Relaxed crystal structures

ReCuAl2 (Fm-3m), relaxed in r2SCAN:
{"group": "Fm-3m", "cell": {"a": 6}, "sites": [["Al", "8c", 0.25, 0.25, 0.25], ["Re", "4a", 0, 0, 0], ["Cu", "4b", 0.5, 0.5, 0.5]]}

FeCu2Be3 (P4/mmm), relaxed in r2SCAN:
{"group": "P4/mmm", "cell": {"a": 2.551, "c": 8.799}, "sites": [["Fe", "1a", 0, 0, 0], ["Be", "2h", 0.5, 0.5, 0.1711], ["Cu", "2g", 0, 0, 0.3339], ["Be", "1d", 0.5, 0.5, 0.5]]}

CoCuSi4 (P4/mmm), relaxed in PBEsol:
{"group": "P4/mmm", "cell": {"a": 3.828, "c": 5.457}, "sites": [["Co", "1a", 0, 0, 0], ["Cu", "1d", 0.5, 0.5, 0.5], ["Si", "4i", 0, 0.5, 0.2391]]}

CoCuSi4 (R-3m), relaxed in PBEsol:
{"group": "R-3m", "cell": {"a": 3.844, "c": 18.765}, "sites": [["Co", "3a", 0, 0, 0], ["Cu", "3b", 0, 0, 0.5], ["Si", "6c", 0, 0, 0.1208], ["Si", "6c", 0, 0, 0.3702]]}

ZrCu2Be2 (I4/mmm), relaxed in r2SCAN:
{"group": "I4/mmm", "cell": {"a": 3.59, "c": 9.694}, "sites": [["Zr", "2a", 0, 0, 0], ["Cu", "4d", 0, 0.5, 0.25], ["Be", "4e", 0, 0, 0.3891]]}
